Relaxed structures from a DFT study of the etch step (*Si)2(*SiF)GeF → the surface without it + GeF2(g) (GeF2 leaving, with its neighbour's F; Ge in place of the reacting Si atom) on Si(100)-(2×1), with one F on each dimer atom

They can include metastable forms and reference structures, such as a clean host or a free molecule. Learned potentials proposed many of the starting structures, and made any amorphous part.

A molecule (2 F and 1 Ge atoms), relaxed in r2SCAN+rVV10:
3
pbc="F F F"
Ge -0.545 -0.543 0.07
F 0.382 -0.002 -1.302
F 0.164 0.545 1.232

A slab (6 F, 16 H and 55 Si atoms), relaxed in r2SCAN+rVV10 with the first 32 atoms held:
77
Lattice="10.8715 0 0 0 10.8715 0 0 0 25" pbc="T T F"
H 0.806 0.806 6.004
H 6.24 0.804 6
H 1.912 1.912 6.004
H 7.35 1.914 6
H 3.523 3.523 6.004
H 8.957 3.522 6
H 4.63 4.63 6.004
H 10.068 4.632 6
H 0.804 6.24 6
H 6.241 6.241 6.004
H 1.914 7.35 6
H 7.348 7.348 6.004
H 3.522 8.957 6
H 8.959 8.959 6.004
H 4.632 10.068 6
H 10.066 10.066 6.004
Si 0 0 6.927
Si 5.436 0 6.927
Si 2.718 2.718 6.927
Si 8.154 2.718 6.927
Si 0 5.436 6.927
Si 5.436 5.436 6.927
Si 2.718 8.154 6.927
Si 8.154 8.154 6.927
Si 4.077 1.359 8.286
Si 9.513 1.359 8.286
Si 1.359 4.077 8.286
Si 6.795 4.077 8.286
Si 4.077 6.795 8.286
Si 9.513 6.795 8.286
Si 1.359 9.513 8.286
Si 6.795 9.513 8.286
Si 8.141 0.013 9.639
Si 5.481 2.673 9.623
Si 10.864 2.734 9.649
Si 2.685 5.469 9.632
Si 5.42 8.162 9.649
Si 10.867 8.158 9.633
Si 8.168 5.419 9.661
Si 2.735 10.858 9.661
Si 4.09 4.063 10.849
Si 1.379 1.388 10.969
Si 1.326 6.827 11.037
Si 6.765 6.775 10.968
Si 9.502 9.523 10.957
Si 6.816 1.337 11.069
Si 9.541 4.085 11.074
Si 4.069 9.484 11.073
Si 0.008 0.023 12.278
Si 2.777 2.79 12.266
Si 5.363 5.376 12.265
Si 8.131 8.146 12.278
Si 8.185 2.706 12.449
Si 5.447 10.839 12.448
Si 0.031 5.464 12.469
Si 2.689 8.123 12.469
Si 4.101 1.485 13.708
Si 6.669 4.055 13.708
Si 1.699 4.304 13.706
Si 3.85 6.455 13.706
Si 9.435 6.841 13.745
Si 1.313 9.591 13.745
Si 9.64 1.369 13.767
Si 6.784 9.385 13.766
Si 2.291 0.557 14.899
Si 0.692 2.403 14.899
Si 7.598 5.864 14.899
Si 5.751 7.462 14.899
Si 10.363 8.663 14.938
Si 5.956 2.199 14.966
Si 8.649 10.376 14.955
F 2.65 0.186 16.418
F 0.288 2.719 16.418
F 7.969 5.503 16.418
F 5.435 7.867 16.417
F 10.754 8.271 16.444
F 8.313 10.711 16.484
